Relaxed crystal structures

Ba2PbTiO6 (Fm-3m), relaxed in r2SCAN:
{"group": "Fm-3m", "cell": {"a": 8.268}, "sites": [["Ba", "8c", 0.25, 0.25, 0.25], ["Ti", "4a", 0, 0, 0], ["Pb", "4b", 0.5, 0.5, 0.5], ["O", "24e", 0.2383, 0, 0]]}

Ba2PbTiO6 (R-3m), relaxed in r2SCAN:
{"group": "R-3m", "cell": {"a": 5.839, "c": 28.754}, "sites": [["Ba", "3a", 0, 0, 0], ["Ba", "3b", 0, 0, 0.5], ["Ba", "6c", 0, 0, 0.2477], ["Ti", "6c", 0, 0, 0.1277], ["Pb", "6c", 0, 0, 0.3784], ["O", "9e", 0.5, 0, 0], ["O", "9d", 0.5, 0, 0.5], ["O", "18h", 0.1578, 0.8422, 0.0878]]}

Ba2PbTiO6 (Cm), relaxed in r2SCAN:
{"group": "Cm", "cell": {"a": 10.176, "b": 5.84, "c": 10.193, "beta": 109.7}, "sites": [["Ba", "2a", 0, 0, 0], ["Ba", "2a", 0.2444, 0, 0.7437], ["Ba", "2a", 0.4943, 0, 0.4862], ["Ba", "2a", 0.7502, 0, 0.2429], ["Pb", "2a", 0.6257, 0, 0.8776], ["Pb", "2a", 0.8676, 0, 0.6089], ["Ti", "2a", 0.125, 0, 0.3621], ["Ti", "2a", 0.3825, 0, 0.1249], ["O", "2a", 0.2329, 0, 0.2458], ["O", "2a", 0.4888, 0, 0.0064], ["O", "2a", 0.7418, 0, 0.7373], ["O", "2a", 0.9933, 0, 0.4801], ["O", "4b", 0.2314, 0.2367, 0.4803], ["O", "4b", 0.2506, 0.2368, 0.0058], ["O", "4b", 0.4882, 0.2437, 0.2419], ["O", "4b", 0.4927, 0.248, 0.746]]}

Ba6Pb2Ti3SnO18 (Cm), relaxed in r2SCAN:
{"group": "Cm", "cell": {"a": 10.15, "b": 5.802, "c": 14.338, "beta": 89.57}, "sites": [["Ba", "2a", 0, 0, 0.004], ["Ba", "2a", 0.331, 0, 0.1778], ["Ba", "2a", 0.6588, 0, 0.3529], ["Ba", "2a", -0.0059, 0, 0.5217], ["Ba", "2a", 0.3346, 0, 0.6836], ["Ba", "2a", 0.6687, 0, 0.841], ["Pb", "2a", 0.6674, 0, 0.0879], ["Pb", "2a", -0.0041, 0, 0.2678], ["Sn", "2a", 0.3264, 0, 0.4399], ["Ti", "2a", 0.6686, 0, 0.6], ["Ti", "2a", 0.0106, 0, 0.7619], ["Ti", "2a", 0.3413, 0, 0.9231], ["O", "2a", 0.4829, 0, 0.0062], ["O", "4b", 0.2435, 0.2356, -0.0013], ["O", "2a", 0.8441, 0, 0.1666], ["O", "4b", 0.5908, 0.2471, 0.1832], ["O", "2a", 0.1569, 0, 0.3634], ["O", "4b", 0.8998, 0.2551, 0.3512], ["O", "2a", 0.4934, 0, 0.5195], ["O", "4b", 0.2386, 0.2576, 0.5229], ["O", "2a", 0.8109, 0, 0.6796], ["O", "4b", 0.5692, 0.2564, 0.6822], ["O", "2a", 0.1541, 0, 0.8375], ["O", "4b", 0.9094, 0.2549, 0.8444]]}

Ba2PbTiO6 (Pm), relaxed in r2SCAN:
{"group": "Pm", "cell": {"a": 7.214, "b": 5.883, "c": 10.157, "beta": 89.26}, "sites": [["Ba", "1a", 0.1667, 0, 0.339], ["Ba", "1b", 0.5077, 0.5, 0.494], ["Ba", "1a", 0.8392, 0, 0.6568], ["Ba", "1b", 0.163, 0.5, 0.8297], ["Ba", "1a", 0.4971, 0, 0.0067], ["Ba", "1b", 0.8278, 0.5, 0.1764], ["Pb", "1a", -0.0035, 0, -0.0038], ["Pb", "1b", 0.3332, 0.5, 0.1754], ["Pb", "1b", 0.6577, 0.5, 0.8227], ["Ti", "1a", 0.6805, 0, 0.3389], ["Ti", "1b", 0.0171, 0.5, 0.5081], ["Ti", "1a", 0.3435, 0, 0.662], ["O", "2c", 0.1616, 0.2507, 0.0849], ["O", "2c", 0.4988, 0.2399, 0.2585], ["O", "2c", 0.8162, 0.2367, 0.416], ["O", "2c", 0.1522, 0.2588, 0.5766], ["O", "2c", 0.4797, 0.2398, 0.736], ["O", "2c", 0.8235, 0.2477, 0.9113], ["O", "1a", 0.8148, 0, 0.1753], ["O", "1b", 0.1356, 0.5, 0.3409], ["O", "1a", 0.48, 0, 0.5027], ["O", "1b", 0.8304, 0.5, 0.6509], ["O", "1a", 0.1664, 0, 0.8152], ["O", "1b", 0.4878, 0.5, -0.0077]]}

Ba2PbTiO6 (Pc), relaxed in r2SCAN:
{"group": "Pc", "cell": {"a": 10.189, "b": 5.865, "c": 14.431, "beta": 90.34}, "sites": [["Ba", "2a", 0, 0.0002, 0], ["Ba", "2a", 0.1531, 0.496, 0.8297], ["Ba", "2a", 0.3126, 0.0023, 0.6637], ["Ba", "2a", 0.4851, 0.4985, 0.0003], ["Ba", "2a", 0.6648, 0.0043, 0.8356], ["Ba", "2a", 0.8378, 0.4966, 0.6709], ["Pb", "2a", 0.4829, 0.4984, 0.2531], ["Pb", "2a", 0.6543, 0.0004, 0.0852], ["Pb", "2a", 0.8332, 0.4988, 0.418], ["Ti", "2a", 0.1664, 0.4988, 0.075], ["Ti", "2a", 0.3211, 0.0042, 0.4109], ["Ti", "2a", 0.9959, 0.0043, 0.2433], ["O", "2a", 0.0001, 0.4983, 0.0154], ["O", "2a", 0.0716, 0.2398, 0.6777], ["O", "2a", 0.0778, 0.2345, 0.173], ["O", "2a", 0.1631, 0.0005, 0.8435], ["O", "2a", 0.2326, 0.2538, 0.5091], ["O", "2a", 0.238, 0.2637, 0.0051], ["O", "2a", 0.3105, 0.4976, 0.6674], ["O", "2a", 0.3897, 0.2559, 0.3479], ["O", "2a", 0.4011, 0.225, 0.838], ["O", "2a", 0.4745, 0.0014, 0.4997], ["O", "2a", 0.5567, 0.2075, 0.1829], ["O", "2a", 0.585, 0.2868, 0.6598], ["O", "2a", 0.6517, 0.4982, 0.3389], ["O", "2a", 0.732, 0.2845, 0.0135], ["O", "2a", 0.7557, 0.2152, 0.493], ["O", "2a", 0.8344, 0.0035, 0.1765], ["O", "2a", 0.9127, 0.229, 0.8388], ["O", "2a", 0.9231, 0.2517, 0.3304]]}

Ba5SrPb2Ti3SnO18 (Cm), relaxed in r2SCAN:
{"group": "Cm", "cell": {"a": 10.123, "b": 5.779, "c": 14.297, "beta": 89.7}, "sites": [["Ba", "2a", 0, 0, 0.004], ["Sr", "2a", 0.3244, 0, 0.1805], ["Ba", "2a", 0.655, 0, 0.3544], ["Ba", "2a", -0.0087, 0, 0.5247], ["Ba", "2a", 0.3335, 0, 0.6848], ["Ba", "2a", 0.6674, 0, 0.8424], ["Pb", "2a", 0.6669, 0, 0.0907], ["Pb", "2a", -0.006, 0, 0.2675], ["Sn", "2a", 0.3227, 0, 0.4386], ["Ti", "2a", 0.6677, 0, 0.6014], ["Ti", "2a", 0.0092, 0, 0.7639], ["Ti", "2a", 0.3391, 0, 0.9273], ["O", "2a", 0.4751, 0, 0.0168], ["O", "4b", 0.2388, 0.2363, -0.0019], ["O", "2a", 0.8536, 0, 0.159], ["O", "4b", 0.6071, 0.2538, 0.1891], ["O", "2a", 0.1447, 0, 0.3715], ["O", "4b", 0.8881, 0.2618, 0.3424], ["O", "2a", 0.4922, 0, 0.5162], ["O", "4b", 0.2397, 0.2586, 0.5244], ["O", "2a", 0.8096, 0, 0.6825], ["O", "4b", 0.5673, 0.2555, 0.6823], ["O", "2a", 0.1557, 0, 0.8369], ["O", "4b", 0.9118, 0.2551, 0.8474]]}

Ba5SrPb2Ti3SnO18 (P1), relaxed in r2SCAN:
{"group": "P1", "cell": {"a": 5.779, "b": 5.805, "c": 14.32, "alpha": 90.51, "beta": 89.91, "gamma": 119.62}, "sites": [["Sr", "1a", 0.0268, 0.0184, -0.0056], ["Ba", "1a", 0.6823, 0.3398, 0.1677], ["Ba", "1a", 0.3286, 0.6662, 0.3473], ["Ba", "1a", 0.003, 0.0058, 0.52], ["Ba", "1a", 0.6795, 0.3483, 0.6827], ["Ba", "1a", 0.3472, 0.6796, 0.8402], ["Sn", "1a", 0.3528, 0.6759, 0.0821], ["Pb", "1a", 0.0091, 0.0054, 0.2517], ["Pb", "1a", 0.6684, 0.3401, 0.4327], ["Ti", "1a", 0.3527, 0.6914, 0.6009], ["Ti", "1a", 1.0261, 0.0289, 0.7613], ["Ti", "1a", 0.6885, 0.3498, 0.9248], ["O", "1a", 0.4857, 0.4744, -0.0033], ["O", "1a", 0.4836, -0.0021, -0.0031], ["O", "1a", 0.986, 0.4851, 0.008], ["O", "1a", 0.222, 0.8477, 0.178], ["O", "1a", 0.2168, 0.366, 0.1736], ["O", "1a", 0.7247, 0.8557, 0.1409], ["O", "1a", 0.2999, 0.1552, 0.3614], ["O", "1a", 0.8054, 0.6564, 0.3346], ["O", "1a", 0.7995, 0.1523, 0.3332], ["O", "1a", 0.0186, 0.5073, 0.5156], ["O", "1a", 0.4961, 0.511, 0.5255], ["O", "1a", 0.4974, 0.9869, 0.5235], ["O", "1a", 0.1526, 0.3162, 0.6825], ["O", "1a", 0.1557, 0.8259, 0.6794], ["O", "1a", 0.6487, 0.8253, 0.6827], ["O", "1a", 0.3251, 0.1571, 0.8368], ["O", "1a", 0.8329, 0.6482, 0.8482], ["O", "1a", 0.8415, 0.1588, 0.8455]]}
